Relaxed structures: C2/m TaAs2(20-1) on Pm-3m LaPb3(100)

4 cells of TaAs2(20-1) on 4 of LaPb3(100), with [010] along [011]; the film is strained by +2.3% and +2.2% in the plane and −0.8% along its normal. The learned potential PET-MAD placed the film on the substrate, for up to three pairs of terminations. DFT then relaxed up to 6 Å on each side of the interface, with the rest of the substrate held and the rest of the film rigid, and the same atoms of each slab alone.

The interface (48 As, 12 La, 36 Pb and 24 Ta atoms), relaxed in r2SCAN+rVV10:
120
Lattice="4.921 4.921 0 -9.842 9.842 0 0 0 40.32" pbc="T T F"
Pb 0.003 2.462 6.825
Pb -2.469 4.913 6.817
Pb 2.452 4.913 6.817
Pb -4.918 7.383 6.825
Pb 0.003 7.383 6.825
Pb -7.39 9.835 6.817
Pb -2.469 9.835 6.817
Pb -4.918 12.303 6.825
Pb -2.462 7.376 9.084
Pb 2.459 7.376 9.084
Pb -7.383 12.297 9.084
Pb -2.462 12.297 9.084
La -0.007 4.917 9.584
La 4.914 4.917 9.584
La -4.928 9.838 9.584
La -0.007 9.838 9.584
Pb 0 2.461 11.916
Pb -2.461 4.921 11.916
Pb 2.461 4.921 11.916
Pb -4.921 7.381 11.916
Pb 0 7.381 11.916
Pb -7.381 9.842 11.916
Pb -2.461 9.842 11.916
Pb -4.921 12.303 11.916
La 0 0 14.377
Pb -2.46 2.461 14.377
Pb 2.461 2.461 14.377
La -4.921 4.921 14.377
La 0 4.921 14.377
Pb -7.381 7.382 14.377
Pb -2.461 7.381 14.377
La -4.921 9.842 14.377
Pb -7.365 9.813 16.82
Pb -4.893 12.285 16.821
Pb 0.001 2.424 16.934
Pb -2.48 4.915 16.906
Pb 2.499 4.922 16.934
Pb -4.916 7.377 16.852
Pb 0.008 7.403 16.907
Pb -2.456 9.837 16.852
Pb -2.409 12.249 19.132
Pb 2.448 2.475 19.17
Pb -2.489 7.413 19.213
La -0.03 4.954 19.325
La -4.975 9.892 19.408
Pb -2.459 2.463 19.479
La -5.038 5.041 19.492
La -9.585 9.587 19.507
As -4.815 7.352 21.624
As -2.427 9.74 21.624
As -1.134 1.138 21.737
As 1.323 3.602 21.69
As -7.422 9.945 21.68
As -5.019 12.346 21.679
As -1.327 6.252 21.773
As -3.781 3.786 21.869
Ta -7.407 7.412 22.528
Ta -1.249 3.7 22.574
Ta 1.225 6.174 22.574
Ta -4.942 9.867 22.633
Ta -5.389 5.393 23.523
Ta -2.902 7.827 23.541
Ta 0.783 1.679 23.553
Ta 3.246 4.141 23.553
As -8.907 8.911 24.139
As -2.76 5.226 24.155
As -0.301 7.685 24.155
As -6.461 11.386 24.167
As -1.829 1.832 24.438
As 0.625 4.3 24.416
As -5.538 7.973 24.419
As -3.049 10.463 24.419
As 0.554 1.912 26.279
As 3.015 4.373 26.279
As -5.599 5.604 26.271
As -3.139 8.065 26.27
As -2.237 4.705 26.506
As 0.223 7.165 26.506
As -8.389 8.396 26.506
As -5.928 10.856 26.506
Ta -2.071 2.073 27.097
Ta 0.39 4.534 27.097
Ta -5.762 8.224 27.097
Ta -3.301 10.685 27.097
Ta -0.046 0.055 28.177
Ta 2.414 2.515 28.177
Ta -3.737 6.206 28.177
Ta -1.276 8.666 28.177
As -1.114 6.029 28.768
As 1.347 8.49 28.768
As -7.265 9.72 28.768
As -4.805 12.18 28.768
As -0.226 2.697 28.989
As 2.235 5.157 28.989
As -6.377 6.388 28.989
As -3.917 8.848 28.989
As -0.245 0.252 30.846
As 2.215 2.713 30.846
As -3.936 6.403 30.846
As -1.475 8.864 30.846
As -3.04 3.047 31.138
As -0.579 5.507 31.138
As -6.731 9.198 31.138
As -4.27 11.659 31.138
Ta -0.412 2.881 31.715
Ta 2.048 5.342 31.715
Ta -6.564 6.572 31.715
Ta -4.103 9.032 31.715
Ta -4.548 4.56 32.71
Ta -2.088 7.02 32.71
Ta -8.239 10.711 32.71
Ta -5.779 13.172 32.71
As -1.969 4.447 33.352
As 0.492 6.907 33.352
As -8.12 8.138 33.352
As -5.66 10.598 33.352
As -0.948 0.958 33.586
As 1.512 3.418 33.586
As -4.639 7.109 33.586
As -2.179 9.57 33.586

The strained slab of C2/m TaAs2(20-1) alone (48 As and 24 Ta atoms), relaxed in r2SCAN+rVV10:
72
Lattice="4.921 4.921 0 -9.842 9.842 0 0 0 25.6" pbc="T T F"
As -1.128 1.136 6.827
As 1.333 3.596 6.827
As -4.818 7.287 6.827
As -2.358 9.748 6.827
As -3.802 3.81 7.071
As -1.341 6.271 7.071
As -7.492 9.961 7.071
As -5.032 12.422 7.072
Ta -1.205 3.674 7.737
Ta 1.256 6.134 7.737
Ta -7.356 7.364 7.737
Ta -4.895 9.825 7.737
Ta 0.76 1.709 8.727
Ta 3.22 4.17 8.728
Ta -5.391 5.4 8.728
Ta -2.931 7.861 8.728
As -2.742 5.212 9.246
As -0.282 7.672 9.246
As -8.894 8.903 9.246
As -6.434 11.363 9.246
As -1.831 1.839 9.588
As 0.63 4.299 9.588
As -5.521 7.99 9.589
As -3.061 10.45 9.589
As 0.575 1.896 11.445
As 3.035 4.357 11.445
As -5.577 5.587 11.446
As -3.116 8.047 11.446
As -2.22 4.692 11.676
As 0.241 7.152 11.676
As -8.371 8.383 11.676
As -5.911 10.843 11.676
Ta -2.053 2.06 12.267
Ta 0.407 4.521 12.267
Ta -5.744 8.211 12.267
Ta -3.284 10.672 12.267
Ta -0.028 0.042 13.347
Ta 2.432 2.502 13.347
Ta -3.719 6.193 13.347
Ta -1.259 8.653 13.347
As -3.557 3.556 13.939
As -1.096 6.016 13.939
As -7.247 9.707 13.939
As -4.787 12.168 13.939
As -0.208 2.684 14.159
As 2.252 5.144 14.159
As -6.359 6.375 14.159
As -3.899 8.835 14.159
As -0.228 0.239 16.016
As 2.233 2.7 16.016
As -3.918 6.391 16.016
As -1.458 8.851 16.016
As -3.022 3.034 16.308
As -0.562 5.495 16.308
As -6.713 9.185 16.308
As -4.253 11.646 16.308
Ta -0.395 2.868 16.885
Ta 2.066 5.329 16.885
Ta -6.546 6.559 16.885
Ta -4.085 9.02 16.885
Ta -4.531 4.547 17.88
Ta -2.07 7.008 17.88
Ta -8.221 10.698 17.88
Ta -5.761 13.159 17.88
As -1.951 4.434 18.522
As 0.509 6.895 18.522
As -8.102 8.125 18.522
As -5.642 10.585 18.522
As -0.931 0.945 18.756
As 1.53 3.406 18.756
As -4.621 7.096 18.756
As -2.161 9.557 18.756

The interface (48 As, 12 La, 36 Pb and 24 Ta atoms), relaxed in r2SCAN+rVV10:
120
Lattice="4.921 4.921 0 -9.842 9.842 0 0 0 40.32" pbc="T T F"
Pb 2.449 2.46 6.895
Pb -2.472 7.381 6.895
Pb 2.449 7.381 6.895
Pb -2.472 12.302 6.895
La -0.01 4.924 7.126
La 4.911 4.924 7.126
La -4.931 9.845 7.126
La -0.01 9.845 7.126
Pb -0.001 2.463 9.387
Pb -2.462 4.929 9.389
Pb 2.459 4.929 9.389
Pb -4.922 7.384 9.387
Pb -0.001 7.384 9.387
Pb -7.383 9.85 9.389
Pb -2.462 9.85 9.389
Pb -4.922 12.305 9.387
La 0 0 11.825
Pb -2.46 2.461 11.825
Pb 2.461 2.461 11.825
La -4.921 4.921 11.825
La 0 4.921 11.825
Pb -7.381 7.382 11.825
Pb -2.461 7.381 11.825
La -4.921 9.842 11.825
Pb 0 2.461 14.286
Pb -2.461 4.921 14.286
Pb 2.461 4.921 14.286
Pb -4.921 7.381 14.286
Pb 0 7.381 14.286
Pb -7.381 9.842 14.286
Pb -2.461 9.842 14.286
Pb -4.921 12.303 14.286
La -0.016 4.914 16.654
La -9.815 9.85 16.662
La -0.008 9.817 16.66
La -4.914 9.861 16.656
Pb -7.369 7.397 16.799
Pb -2.476 7.356 16.762
Pb 2.445 7.371 16.798
Pb -7.356 12.319 16.762
Pb 2.465 4.929 19.206
Pb -4.928 7.375 19.207
Pb 0.035 2.444 19.323
Pb -2.444 9.802 19.322
Pb -3.126 4.511 19.422
Pb -0.461 6.769 19.383
Pb -6.784 10.294 19.38
Pb -4.52 12.952 19.419
As -0.512 4.135 21.617
As 1.954 6.613 21.592
As -6.62 7.881 21.591
As -4.142 10.346 21.616
As 0.492 0.769 21.741
As 2.955 3.205 21.687
As -3.211 6.88 21.689
As -0.776 9.343 21.741
Ta -3.098 4.295 22.426
Ta -0.633 6.749 22.424
Ta -6.756 10.468 22.423
Ta -4.302 12.932 22.425
Ta -1.075 2.276 23.494
Ta 1.392 4.732 23.474
Ta -4.74 8.444 23.474
Ta -2.283 10.91 23.494
As 1.566 2.106 24.029
As 4.023 4.567 24.032
As -4.574 5.812 24.032
As -2.114 8.269 24.03
As -1.237 4.897 24.297
As 1.224 7.355 24.295
As -7.363 8.611 24.294
As -4.905 11.072 24.296
As -1.278 2.5 26.183
As 1.181 4.962 26.177
As -4.968 8.655 26.177
As -2.506 11.114 26.183
As -4.071 5.296 26.402
As -1.611 7.757 26.402
As -7.762 11.447 26.402
As -5.301 13.908 26.402
Ta -1.444 5.125 26.993
Ta 1.017 7.586 26.993
Ta -7.595 8.816 26.993
Ta -5.135 11.276 26.993
Ta 0.581 3.107 28.073
Ta 3.041 5.567 28.073
Ta -5.57 6.797 28.073
Ta -3.11 9.258 28.073
As -2.947 6.621 28.665
As -0.487 9.081 28.665
As -9.098 10.311 28.665
As -6.638 12.772 28.665
As -2.059 3.288 28.886
As 0.401 5.749 28.886
As -5.75 9.44 28.886
As -3.289 11.9 28.886
As 0.382 3.304 30.743
As 2.842 5.765 30.743
As -5.769 6.995 30.743
As -3.309 9.455 30.743
As -2.413 6.099 31.035
As 0.048 8.559 31.035
As -8.564 9.79 31.035
As -6.104 12.25 31.035
Ta -2.246 3.473 31.612
Ta 0.215 5.933 31.612
Ta -5.936 9.624 31.612
Ta -3.476 12.084 31.612
Ta -0.23 1.461 32.606
Ta 2.23 3.921 32.606
Ta -3.921 7.612 32.606
Ta -1.461 10.072 32.606
As -3.802 5.039 33.248
As -1.342 7.499 33.248
As -7.493 11.19 33.248
As -5.032 13.65 33.248
As -0.321 4.01 33.482
As 2.139 6.471 33.482
As -6.473 7.701 33.482
As -4.012 10.161 33.482
